Relaxed point defects in Mg4Sb2O9 (P-3c1)

Each is one defect in a periodic cell, named by the atoms that it adds and removes. Nearby atoms may have rearranged, and its site needn't be the most stable one. Unless it was free, the lattice is the bulk crystal's, which may come from another functional.

Sb in place of one O atom (Mg32O71Sb17, charge +1), loosely relaxed in r2SCAN:
120
Lattice="10.3376 0 0 5.1688 8.9527 0 0 0 13.963" pbc="T T T"
Mg 5.133 2.984 0.205
Mg 10.285 3.089 0.191
Mg 12.925 7.493 0.225
O 8.46 0.227 1.137
O 0.986 1.704 1.132
O 3.325 2.971 1.138
O 8.453 2.957 1.145
O 3.536 5.922 1.12
O 6.124 7.119 1.052
O 3.34 0.055 1.24
O 6.065 1.469 1.202
O 5.948 4.54 1.209
O 11.101 4.686 1.189
O 11.066 7.388 1.199
O 8.635 6.045 1.294
Sb 10.143 0.337 2.047
Sb 7.689 4.474 2.032
Sb 12.858 4.532 1.989
Sb 10.366 8.949 2.067
Mg 2.61 1.743 2.504
Mg 5.014 5.904 2.55
Sb 7.185 7.875 2.522
Mg 7.638 1.573 2.594
Mg 10.326 5.955 2.651
O 14.708 7.608 3.315
O 9.428 1.515 3.419
O 6.648 0.035 3.508
O 4.354 1.245 3.487
O 6.942 3.211 3.508
O 12.118 3.234 3.481
O 4.009 4.433 3.463
O 9.159 4.502 3.51
O 6.91 5.748 3.537
O 12.18 5.788 3.483
O 9.663 7.633 3.585
Mg 5.118 2.989 4.396
Mg 10.32 2.973 4.443
Mg 13.031 7.493 4.377
Mg 7.915 7.311 4.891
Sb 5.226 0.004 5.023
Sb 7.735 4.386 5.022
Sb 12.912 4.489 4.973
Sb 5.367 8.918 5.071
O 5.967 1.603 5.78
O 3.568 3.024 5.777
O 8.748 2.977 5.818
O 5.984 4.32 5.815
O 11.169 4.381 5.788
O 13.716 6.043 5.788
O 11.377 7.505 5.816
O 13.874 8.788 5.805
O 11.132 1.677 5.917
O 8.565 5.879 5.938
O 8.665 8.823 5.891
O 6.272 7.404 6.038
Mg 7.816 1.442 6.742
Mg 2.598 1.524 6.789
Mg 5.175 5.935 6.794
Mg 10.394 5.953 6.795
Mg 5.19 2.979 7.246
Mg 12.972 7.453 7.225
Mg 10.362 2.981 7.267
Mg 7.73 7.447 7.489
O 6.939 0.123 8.169
O 4.201 1.462 8.186
O 9.349 1.452 8.208
O 1.842 2.908 8.206
O 7.014 2.87 8.17
O 4.352 4.595 8.194
O 9.553 4.581 8.222
O 11.96 5.944 8.184
O 4.41 7.354 8.22
O 9.594 7.358 8.212
O 1.769 0.153 8.251
O 6.767 5.891 8.251
Sb 5.192 0.008 8.988
Sb 7.785 4.437 8.99
Sb 2.6 4.491 8.999
Sb 15.499 8.951 9.011
Mg 2.584 1.514 9.613
Mg 7.758 1.482 9.593
Mg 5.185 5.948 9.618
Mg 10.357 5.971 9.61
O 3.697 0.007 10.457
O 8.852 0.006 10.493
O 5.91 1.29 10.473
O 11.074 1.287 10.49
O 3.324 3.206 10.48
O 8.51 3.167 10.483
O 6.286 4.429 10.458
O 11.454 4.503 10.47
O 8.509 5.73 10.454
O 3.339 5.774 10.481
O 5.894 7.674 10.479
O 11.089 7.687 10.471
Mg 7.752 7.448 11.205
Mg 5.155 2.984 11.337
Mg 10.354 3.001 11.332
Mg 12.927 7.476 11.351
Sb 5.165 0.011 11.93
Sb 7.743 4.444 11.913
Sb 12.925 4.51 11.932
Sb 10.329 0.021 11.953
O 11.9 3.093 12.739
O 4.335 4.333 12.743
O 6.95 6.033 12.651
O 9.366 7.471 12.708
O 6.934 8.84 12.735
O 4.362 1.556 12.784
O 9.569 1.608 12.768
O 6.736 3.018 12.754
O 9.474 4.4 12.776
O 12.17 6.091 12.761
O 14.534 7.522 12.799
O 12.068 8.835 12.77
Mg 2.49 1.568 13.644
Mg 7.725 1.521 13.674
Mg 5.166 5.917 13.664
Mg 10.375 6.002 13.692
Mg 7.768 7.364 13.855

Sb in place of one O atom (Mg32O71Sb17, charge +3), loosely relaxed in r2SCAN:
120
Lattice="10.3376 0 0 5.1688 8.9527 0 0 0 13.963" pbc="T T T"
Mg 7.596 1.552 0.271
Mg 5.091 3.01 0.326
Mg 7.808 7.442 0.287
Mg 12.979 7.393 0.273
Mg 10.413 3.088 0.374
O 0.939 1.424 1.105
O 3.433 0.127 1.212
O 8.584 0.128 1.191
O 3.301 2.885 1.205
O 6.035 4.596 1.196
O 11.209 4.662 1.214
O 3.604 5.898 1.22
O 8.779 5.899 1.167
O 5.93 7.392 1.152
O 11.123 7.416 1.181
O 8.574 2.905 1.26
O 6.066 1.533 1.35
Sb 7.772 4.5 2.048
Sb 5.173 8.945 2.026
Sb 2.605 4.48 2.063
Sb 10.32 8.937 2.074
Mg 2.594 1.494 2.637
Mg 5.182 5.968 2.632
Mg 10.363 5.976 2.639
Mg 7.757 1.5 2.864
O 1.492 0.003 3.474
O 4.409 1.254 3.537
O 9.63 1.29 3.496
O 1.852 3.197 3.499
O 7.017 3.227 3.519
O 4.078 4.471 3.509
O 9.241 4.501 3.498
O 7.028 5.786 3.485
O 12.2 5.757 3.513
O 4.443 7.677 3.479
O 9.603 7.652 3.513
O 11.816 8.934 3.524
Mg 5.164 2.984 4.371
Mg 10.358 3.008 4.375
Mg 12.936 7.444 4.379
Mg 7.764 7.471 4.379
Sb 0.031 0.002 4.969
Sb 2.599 4.479 4.998
Sb 7.754 4.509 4.981
Sb 10.337 8.941 5.002
O 8.767 3.047 5.749
O 13.765 8.809 5.742
O 5.938 1.602 5.753
O 11.125 1.587 5.775
O 3.587 3.024 5.802
O 11.183 4.346 5.798
O 6.005 4.377 5.788
O 8.519 6.069 5.813
O 13.702 6.062 5.807
O 6.169 7.504 5.79
O 11.33 7.488 5.8
O 8.599 8.82 5.834
Mg 7.781 1.502 6.502
Mg 2.586 1.501 6.724
Mg 5.177 5.986 6.74
Mg 10.352 5.956 6.715
Mg 5.167 3.011 7.181
Mg 10.367 2.981 7.195
Mg 7.733 7.473 7.202
Mg 12.954 7.453 7.202
O 6.829 0.12 8.036
O 9.365 1.421 8.053
O 6.992 2.965 8.073
O 1.792 0.133 8.201
O 4.24 1.475 8.227
O 1.859 2.92 8.16
O 4.387 4.625 8.188
O 9.521 4.573 8.207
O 6.764 5.985 8.217
O 11.957 5.952 8.187
O 9.531 7.295 8.193
O 4.416 7.423 8.241
Sb 7.744 4.511 8.945
Sb 10.304 8.874 8.908
Sb 0.035 0.062 9.026
Sb 2.63 4.494 8.974
Mg 7.705 1.485 9.089
Mg 2.58 1.529 9.56
Mg 5.186 6.013 9.604
Mg 10.377 5.951 9.564
O 8.568 0.075 10.329
O 11.042 1.375 10.363
O 3.762 0.056 10.454
O 8.488 3.062 10.452
O 3.325 3.18 10.488
O 6.328 4.468 10.494
O 11.491 4.536 10.458
O 3.385 5.712 10.478
O 8.54 5.707 10.484
O 11.098 7.73 10.454
O 5.872 7.744 10.553
O 6.2 1.378 10.651
Mg 10.468 3.071 11.197
Mg 12.985 7.332 11.309
Mg 7.786 7.449 11.299
Mg 5.131 3.018 11.374
Sb 7.989 1.411 11.718
Sb 2.598 4.451 11.963
Sb 7.756 4.561 11.979
Sb 10.273 8.892 11.963
Sb 5.366 8.866 12.25
O 11.888 2.988 12.749
O 9.502 4.2 12.738
O 9.42 7.373 12.721
O 4.457 1.555 12.778
O 6.765 3.054 12.799
O 4.331 4.29 12.804
O 12.155 6.04 12.755
O 6.981 6.095 12.778
O 14.503 7.334 12.75
O 7.231 8.74 12.771
O 12.083 8.862 12.787
Mg 2.621 1.48 13.754
Mg 5.165 5.918 13.765
Mg 10.389 5.948 13.759

Sb in place of one O atom (Mg32O71Sb17, charge +5), loosely relaxed in r2SCAN:
120
Lattice="10.3376 0 0 5.1688 8.9527 0 0 0 13.963" pbc="T T T"
Mg 5.196 3.022 0.165
Mg 10.299 3.003 0.177
Mg 7.767 7.449 0.191
Mg 12.873 7.465 0.163
O 3.351 3.081 1.01
O 3.427 0.139 1.136
O 0.888 1.401 1.126
O 8.428 0.132 1.218
O 6.097 1.482 1.219
O 8.522 2.875 1.228
O 5.988 4.622 1.215
O 11.161 4.59 1.207
O 8.731 5.945 1.22
O 3.622 6.071 1.231
O 11.1 7.334 1.219
O 6.021 7.417 1.317
Sb 12.944 4.608 1.902
Sb 15.348 8.93 1.866
Mg 2.589 1.665 1.95
Sb 7.749 4.476 1.999
Sb 10.338 8.927 1.952
Mg 7.688 1.53 2.563
Mg 5.211 5.943 2.613
Mg 10.292 5.959 2.574
O 6.646 0.007 3.475
O 9.794 1.191 3.519
O 4.385 1.366 3.51
O 1.821 3.05 3.472
O 7.035 3.168 3.505
O 3.999 4.44 3.483
O 9.208 4.506 3.509
O 6.986 5.709 3.532
O 12.14 5.711 3.46
O 4.506 7.684 3.496
O 9.574 7.746 3.52
Mg 5.234 3.015 4.343
Mg 10.251 3.047 4.329
Mg 12.89 7.394 4.309
Sb 2.503 1.271 4.448
Mg 7.848 7.225 4.437
Sb 12.878 4.512 4.931
Sb 7.736 4.408 5.003
Sb 10.485 8.915 4.988
Sb 15.31 8.859 5.078
O 3.327 2.744 5.605
O 13.717 6.033 5.735
O 6.208 7.535 5.69
O 0.884 1.465 5.77
O 5.926 1.587 5.788
O 8.773 2.95 5.77
O 5.954 4.279 5.792
O 11.165 4.285 5.755
O 8.488 6.001 5.846
O 11.33 7.397 5.755
O 13.58 8.795 5.771
O 8.61 8.951 5.767
Mg 7.738 1.495 6.822
Mg 5.164 5.896 6.782
Mg 10.322 5.926 6.793
Mg 2.601 1.483 7.175
Mg 10.307 3.012 7.317
Mg 12.891 7.419 7.299
Mg 5.259 2.949 7.351
Mg 7.734 7.377 7.369
O 9.393 1.387 8.103
O 4.272 4.541 8.103
O 11.917 5.885 8.149
O 4.431 7.362 8.092
O 9.582 7.396 8.136
O 1.771 0.063 8.236
O 6.905 0.117 8.155
O 1.77 2.88 8.24
O 7.047 2.871 8.184
O 9.491 4.614 8.18
O 6.726 5.865 8.169
O 4.216 1.477 8.25
Sb 7.758 4.461 9.029
Sb 12.901 4.469 9.024
Sb 5.16 8.91 9.013
Sb 10.353 8.935 9.028
Mg 7.76 1.48 9.622
Mg 5.165 5.936 9.603
Mg 10.33 5.957 9.612
Mg 2.579 1.478 9.777
O 13.662 5.761 10.446
O 5.925 1.254 10.475
O 11.047 1.263 10.481
O 3.327 3.197 10.487
O 8.494 3.187 10.478
O 6.275 4.461 10.466
O 11.441 4.485 10.478
O 8.484 5.754 10.47
O 5.875 7.644 10.469
O 11.079 7.645 10.468
O 8.863 8.926 10.492
O 14.009 8.925 10.452
Mg 5.186 2.976 11.325
Mg 10.323 2.992 11.335
Mg 7.736 7.437 11.34
Mg 12.915 7.444 11.332
Sb 12.925 4.488 11.938
Sb 10.354 8.927 11.941
Sb 15.468 8.943 11.936
Sb 7.749 4.478 11.955
O 4.442 1.584 12.729
O 11.905 3.031 12.728
O 4.343 4.37 12.738
O 6.891 8.78 12.736
O 9.556 1.564 12.776
O 6.76 3.035 12.773
O 9.492 4.343 12.777
O 12.164 6.047 12.79
O 6.992 6.057 12.78
O 9.351 7.505 12.783
O 14.517 7.518 12.821
O 12.088 8.813 12.775
Mg 2.591 1.471 13.317
Mg 7.725 1.509 13.652
Mg 5.176 5.957 13.662
Mg 10.317 5.959 13.673

Sb in place of one O atom (Mg32O71Sb17, charge +7), loosely relaxed in r2SCAN:
120
Lattice="10.3376 0 0 5.1688 8.9527 0 0 0 13.963" pbc="T T T"
Mg 5.185 3.02 0.145
Mg 12.889 7.46 0.13
Mg 10.308 2.979 0.17
Mg 7.761 7.422 0.166
O 3.361 3.09 1.027
O 0.931 1.377 1.116
O 3.405 0.093 1.154
O 8.411 0.132 1.235
O 6.041 1.47 1.227
O 8.521 2.858 1.226
O 5.98 4.601 1.23
O 8.743 5.935 1.219
O 3.65 6.098 1.231
O 11.139 7.26 1.214
O 11.167 4.539 1.254
O 6.045 7.402 1.329
Sb 15.357 8.916 1.822
Sb 12.971 4.638 1.86
Sb 10.341 8.847 1.86
Mg 2.635 1.655 1.969
Sb 7.753 4.467 1.988
Mg 7.638 1.542 2.51
Mg 5.233 5.948 2.604
Mg 10.288 5.913 2.562
O 6.579 0.045 3.433
O 9.982 1.13 3.523
O 4.149 1.456 3.479
O 1.794 2.852 3.49
O 7.062 3.153 3.507
O 3.941 4.433 3.517
O 9.219 4.497 3.512
O 6.995 5.69 3.53
O 12.136 5.72 3.454
O 4.476 7.657 3.47
O 9.557 7.775 3.501
Mg 12.89 7.469 4.217
Mg 10.249 3.03 4.311
Mg 5.284 3.069 4.314
Mg 7.859 7.196 4.418
Sb 2.654 1.623 4.686
Sb 7.764 4.409 5.007
Sb 12.898 4.7 4.997
Sb 10.483 8.869 4.972
Sb 15.315 8.798 5.056
O 6.242 7.521 5.65
O 3.362 0.061 5.655
O 1.013 1.392 5.731
O 5.851 1.579 5.724
O 11.192 4.283 5.729
O 13.777 6.189 5.735
O 11.344 7.365 5.715
O 13.563 8.861 5.705
O 3.416 2.989 5.797
O 8.812 2.951 5.769
O 5.982 4.281 5.791
O 8.505 6.018 5.842
Mg 7.739 1.511 6.817
Mg 5.188 5.895 6.815
Mg 10.311 5.936 6.817
Mg 2.545 1.435 7.338
Mg 12.899 7.444 7.315
Mg 5.238 2.969 7.371
Mg 10.276 3.043 7.378
Mg 7.72 7.329 7.415
O 6.895 0.132 8.128
O 9.42 1.367 8.056
O 4.26 4.562 8.104
O 11.921 5.879 8.117
O 4.436 7.376 8.067
O 9.587 7.43 8.083
O 4.218 1.472 8.242
O 7.045 2.867 8.17
O 9.472 4.642 8.182
O 6.71 5.846 8.181
O 1.733 2.885 8.267
O 6.932 8.95 8.277
Sb 7.747 4.45 9.04
Sb 12.894 4.472 9.027
Sb 5.147 8.901 9.026
Sb 10.354 8.937 9.027
Mg 7.744 1.477 9.626
Mg 5.155 5.923 9.623
Mg 10.323 5.951 9.627
Mg 2.572 1.474 9.885
O 13.65 5.761 10.448
O 13.993 8.925 10.446
O 5.915 1.251 10.474
O 11.03 1.257 10.486
O 3.329 3.203 10.486
O 8.492 3.175 10.473
O 6.271 4.448 10.472
O 11.438 4.487 10.48
O 8.478 5.745 10.472
O 5.854 7.629 10.478
O 11.076 7.641 10.454
O 8.861 8.907 10.49
Mg 5.182 2.972 11.328
Mg 10.318 2.989 11.335
Mg 7.725 7.421 11.334
Mg 12.906 7.439 11.323
Sb 2.587 4.482 11.94
Sb 10.342 8.922 11.936
Sb 15.465 8.93 11.932
Sb 7.747 4.464 11.957
O 4.418 1.571 12.734
O 11.904 3.026 12.725
O 4.338 4.364 12.745
O 6.888 8.763 12.728
O 9.565 1.545 12.792
O 6.752 3.025 12.774
O 9.487 4.32 12.781
O 6.995 6.041 12.783
O 12.165 6.032 12.805
O 9.357 7.5 12.795
O 14.515 7.516 12.83
O 12.072 8.807 12.783
Mg 2.561 1.457 13.322
Mg 7.732 1.507 13.612
Mg 5.183 5.946 13.637
Mg 10.311 5.937 13.639

Sb in place of one O atom (Mg32O71Sb17, charge -1), loosely relaxed in r2SCAN:
120
Lattice="10.3376 0 0 5.1688 8.9527 0 0 0 13.963" pbc="T T T"
Mg 5.173 2.977 0.22
Mg 10.284 3.124 0.177
Mg 13.031 7.459 0.224
O 2.873 0.088 1.072
O 8.524 0.222 1.103
O 6.285 1.597 1.128
O 11.251 1.781 1.142
O 3.346 2.964 1.131
O 8.518 3.022 1.124
O 3.596 5.871 1.11
O 6.112 7.08 1.078
O 5.985 4.533 1.203
O 11.113 4.648 1.194
O 11.334 7.212 1.178
O 8.649 6.084 1.302
Sb 10.496 8.927 1.785
Sb 7.715 4.488 2.05
Sb 12.867 4.526 1.986
Sb 10.173 0.363 2.065
Mg 2.671 1.716 2.496
Sb 7.276 7.89 2.454
Mg 7.643 1.559 2.605
Mg 5.042 5.934 2.57
Mg 10.353 6.007 2.668
O 9.413 1.532 3.419
O 14.673 7.602 3.352
O 6.628 0.028 3.477
O 6.949 3.194 3.51
O 12.14 3.22 3.482
O 4.027 4.434 3.469
O 9.18 4.49 3.519
O 12.199 5.771 3.492
O 6.923 5.709 3.57
O 4.236 1.287 3.659
O 9.599 7.454 3.799
Mg 5.103 2.944 4.409
Mg 10.328 2.966 4.431
Mg 12.986 7.525 4.369
Mg 7.905 7.271 4.872
Sb 10.312 8.937 4.924
Sb 7.726 4.376 5.01
Sb 12.915 4.489 4.967
Sb 5.357 8.899 5.048
O 5.937 1.554 5.793
O 8.74 2.968 5.821
O 3.555 3.06 5.833
O 5.979 4.292 5.823
O 11.165 4.387 5.782
O 13.705 6.04 5.798
O 11.382 7.555 5.831
O 13.877 8.789 5.822
O 11.124 1.678 5.926
O 8.516 5.846 5.993
O 6.249 7.374 6.027
O 8.631 8.776 5.955
Mg 7.78 1.422 6.701
Mg 10.393 5.988 6.739
Mg 2.599 1.502 6.751
Mg 5.165 5.914 6.77
Mg 5.185 2.951 7.216
Mg 10.358 2.981 7.24
Mg 12.955 7.46 7.187
Mg 7.743 7.446 7.432
O 1.768 0.138 8.241
O 6.947 0.12 8.19
O 4.194 1.463 8.201
O 9.337 1.451 8.194
O 1.834 2.898 8.206
O 7.007 2.868 8.168
O 4.366 4.583 8.191
O 9.562 4.574 8.217
O 6.765 5.902 8.249
O 11.96 5.942 8.173
O 4.391 7.343 8.203
O 9.59 7.341 8.227
Sb 5.19 0.001 8.975
Sb 7.786 4.442 8.965
Sb 2.604 4.483 8.97
Sb 15.491 8.943 8.972
Mg 2.581 1.504 9.595
Mg 7.759 1.485 9.576
Mg 5.186 5.944 9.595
Mg 10.366 5.963 9.588
O 11.056 1.289 10.448
O 6.297 4.437 10.444
O 8.516 5.742 10.437
O 5.882 7.669 10.437
O 3.703 0.005 10.453
O 5.914 1.288 10.467
O 3.339 3.195 10.467
O 8.522 3.179 10.46
O 11.468 4.493 10.451
O 3.349 5.759 10.456
O 11.089 7.679 10.468
O 14.008 8.947 10.47
Mg 7.74 7.458 11.182
Mg 5.177 2.982 11.335
Mg 10.364 3.001 11.312
Mg 12.925 7.457 11.342
Sb 5.177 0.011 11.929
Sb 10.311 0.022 11.913
Sb 2.612 4.486 11.92
Sb 7.769 4.461 11.898
O 6.96 6.044 12.63
O 6.919 8.843 12.634
O 9.567 1.62 12.721
O 6.768 3.031 12.715
O 11.911 3.074 12.714
O 4.365 4.325 12.725
O 9.51 4.427 12.743
O 12.206 6.068 12.723
O 9.382 7.481 12.727
O 4.372 1.551 12.79
O 14.556 7.499 12.762
O 12.09 8.833 12.756
Mg 2.436 1.54 13.68
Mg 7.759 1.55 13.692
Mg 5.2 5.893 13.689
Mg 10.444 6.022 13.727
Mg 7.727 7.409 13.828

Sb in place of one O atom (Mg32O71Sb17, charge -3), loosely relaxed in r2SCAN:
120
Lattice="10.3376 0 0 5.1688 8.9527 0 0 0 13.963" pbc="T T T"
Mg 7.126 1.26 0.016
Mg 7.788 7.433 0.24
Mg 5.087 3.096 0.26
Mg 12.852 7.398 0.273
Mg 10.49 3.186 0.437
O 6.019 7.259 1.08
O 3.412 0.123 1.204
O 1.201 1.729 1.229
O 3.399 2.99 1.226
O 5.976 4.597 1.242
O 11.236 4.757 1.243
O 8.749 5.918 1.218
O 3.58 5.951 1.201
O 10.979 7.373 1.217
O 7.983 0.051 1.342
O 8.517 2.939 1.291
O 5.87 1.635 1.376
Sb 10.22 0.129 1.569
Sb 5.123 0.005 2.092
Sb 2.634 4.522 2.074
Sb 7.723 4.506 2.055
Mg 10.327 5.992 2.646
Mg 5.19 6.128 2.592
Mg 2.531 1.48 2.651
Mg 7.765 1.492 2.717
O 12.195 3.246 3.527
O 4.087 4.53 3.536
O 9.238 4.514 3.542
O 7.012 5.785 3.513
O 12.185 5.797 3.537
O 9.579 7.663 3.547
O 1.547 0.043 3.575
O 6.588 0.027 3.574
O 4.364 1.279 3.579
O 9.509 1.383 3.621
O 6.997 3.22 3.556
O 4.392 7.602 3.607
Mg 5.156 2.996 4.372
Mg 10.329 2.985 4.404
Mg 7.72 7.51 4.389
Mg 12.945 7.498 4.397
Sb 10.338 0.012 4.824
Sb 5.161 0.01 5.021
Sb 7.752 4.503 4.986
Sb 12.926 4.498 4.997
O 5.939 1.604 5.815
O 11.084 1.587 5.8
O 3.576 3.033 5.8
O 8.731 3.085 5.849
O 5.999 4.367 5.805
O 11.172 4.364 5.805
O 8.526 6.078 5.804
O 6.168 7.532 5.788
O 11.329 7.505 5.821
O 13.781 8.827 5.818
O 13.672 6.047 5.851
O 8.611 8.817 5.858
Mg 2.551 1.48 6.684
Mg 7.793 1.492 6.713
Mg 5.193 6.014 6.683
Mg 10.35 5.974 6.731
Mg 5.191 2.987 7.204
Mg 10.355 2.973 7.188
Mg 7.745 7.454 7.189
Mg 12.974 7.479 7.205
O 1.787 0.108 8.109
O 6.933 0.131 8.136
O 9.355 1.476 8.141
O 1.85 2.912 8.135
O 6.804 5.899 8.148
O 4.482 7.335 8.116
O 4.203 1.454 8.158
O 6.995 2.869 8.166
O 4.376 4.599 8.153
O 9.552 4.603 8.154
O 11.969 5.948 8.157
O 9.58 7.359 8.156
Sb 0.022 0.007 8.916
Sb 10.363 8.943 8.946
Sb 7.789 4.448 8.964
Sb 2.622 4.486 8.956
Mg 2.619 1.479 9.508
Mg 5.214 5.934 9.531
Mg 10.358 5.965 9.543
Mg 7.802 1.439 9.585
O 0.824 1.238 10.289
O 14.038 8.784 10.259
O 3.357 3.194 10.425
O 8.545 3.187 10.417
O 6.306 4.436 10.45
O 11.494 4.523 10.407
O 8.542 5.715 10.43
O 3.366 5.76 10.426
O 6.04 7.564 10.394
O 11.076 7.656 10.413
O 8.854 8.921 10.41
O 5.917 1.256 10.456
Mg 10.539 2.979 11.125
Mg 7.851 7.35 11.321
Mg 12.925 7.471 11.327
Mg 5.185 2.97 11.35
Sb 7.792 4.415 11.947
Sb 2.65 4.529 11.922
Sb 5.331 8.616 11.921
Sb 10.263 8.91 11.888
O 4.192 7.19 12.648
O 12.016 3.078 12.707
O 4.377 4.336 12.746
O 7.01 6.004 12.71
O 12.135 6.053 12.738
O 9.358 7.427 12.713
O 7.123 8.71 12.7
O 4.417 1.556 12.757
O 6.677 3.061 12.804
O 9.529 4.459 12.775
O 11.927 8.682 12.778
Sb 9.263 1.572 12.887
Mg 2.576 1.51 13.738
Mg 10.334 6.018 13.733
Mg 5.237 5.914 13.758

Sb in place of one O atom (Mg32O71Sb17, charge +2, atomic moments summing to 0.8 μB), loosely relaxed in r2SCAN:
120
Lattice="10.3376 0 0 5.1688 8.9527 0 0 0 13.963" pbc="T T T"
Mg 5.15 2.992 0.2
Mg 10.307 3.111 0.177
Mg 12.945 7.508 0.223
O 1.027 1.739 1.125
O 3.349 2.981 1.14
O 6.145 7.143 1.069
O 3.366 0.029 1.234
O 8.497 0.23 1.175
O 6.109 1.489 1.212
O 8.502 2.946 1.183
O 5.959 4.551 1.223
O 11.111 4.71 1.185
O 3.561 5.964 1.176
O 11.08 7.391 1.197
O 8.57 6.126 1.384
Sb 10.251 0.32 1.985
Sb 12.874 4.537 1.992
Sb 5.239 0.013 2.055
Sb 7.684 4.437 2.056
Mg 2.629 1.733 2.499
Sb 7.379 7.718 2.472
Mg 7.701 1.534 2.632
Mg 5.023 5.925 2.613
Mg 10.352 5.95 2.659
O 6.652 0.018 3.518
O 4.367 1.234 3.477
O 9.503 1.404 3.5
O 6.96 3.189 3.522
O 12.127 3.231 3.468
O 4.016 4.435 3.478
O 9.163 4.496 3.514
O 6.921 5.748 3.537
O 12.182 5.78 3.493
O 4.429 7.603 3.537
O 9.65 7.625 3.563
Mg 5.119 2.982 4.398
Mg 10.332 2.977 4.423
Mg 12.956 7.448 4.415
Mg 7.874 7.323 4.915
Sb 5.208 0.003 5.027
Sb 7.739 4.374 5.042
Sb 12.908 4.47 4.978
Sb 5.183 8.896 5.024
O 5.949 1.602 5.78
O 11.122 1.601 5.815
O 3.559 3.003 5.772
O 8.753 2.956 5.814
O 5.978 4.325 5.805
O 11.157 4.348 5.784
O 13.682 6.03 5.81
O 11.335 7.487 5.812
O 13.767 8.797 5.824
O 8.535 5.889 5.946
O 8.644 8.82 5.88
O 6.206 7.455 5.958
Mg 2.578 1.5 6.772
Mg 7.771 1.457 6.773
Mg 5.154 5.939 6.785
Mg 10.375 5.937 6.799
Mg 5.165 2.978 7.249
Mg 10.35 2.967 7.253
Mg 12.936 7.449 7.251
Mg 7.722 7.458 7.489
O 6.924 0.127 8.176
O 1.75 0.154 8.233
O 4.186 1.454 8.177
O 9.343 1.45 8.19
O 1.827 2.899 8.182
O 7 2.877 8.165
O 4.338 4.596 8.184
O 9.537 4.574 8.208
O 6.752 5.9 8.228
O 11.939 5.936 8.181
O 4.402 7.362 8.2
O 9.58 7.36 8.214
Sb 5.179 0.01 8.993
Sb 10.316 0.001 9.005
Sb 7.773 4.444 8.984
Sb 12.924 4.482 8.987
Mg 2.578 1.515 9.6
Mg 7.751 1.49 9.6
Mg 5.173 5.951 9.607
Mg 10.352 5.973 9.606
O 8.503 5.737 10.442
O 3.693 0.018 10.458
O 8.847 0.013 10.49
O 5.907 1.298 10.474
O 11.067 1.294 10.477
O 3.322 3.207 10.47
O 8.508 3.176 10.483
O 6.281 4.438 10.451
O 11.45 4.506 10.466
O 13.672 5.778 10.467
O 5.887 7.679 10.467
O 11.088 7.691 10.471
Mg 7.749 7.455 11.168
Mg 5.156 2.99 11.333
Mg 10.354 3.009 11.323
Mg 12.929 7.481 11.347
Sb 5.174 0.018 11.925
Sb 10.329 0.034 11.939
Sb 7.742 4.453 11.905
Sb 12.935 4.517 11.917
O 6.944 6.041 12.646
O 11.902 3.11 12.732
O 4.337 4.341 12.746
O 9.376 7.474 12.699
O 6.935 8.866 12.721
O 4.378 1.56 12.792
O 9.581 1.617 12.776
O 6.749 3.03 12.766
O 9.463 4.427 12.797
O 12.203 6.099 12.764
O 14.55 7.54 12.81
O 12.074 8.841 12.778
Mg 2.508 1.593 13.619
Mg 7.74 1.524 13.681
Mg 5.168 5.924 13.672
Mg 10.418 6.024 13.656
Mg 7.757 7.394 13.79
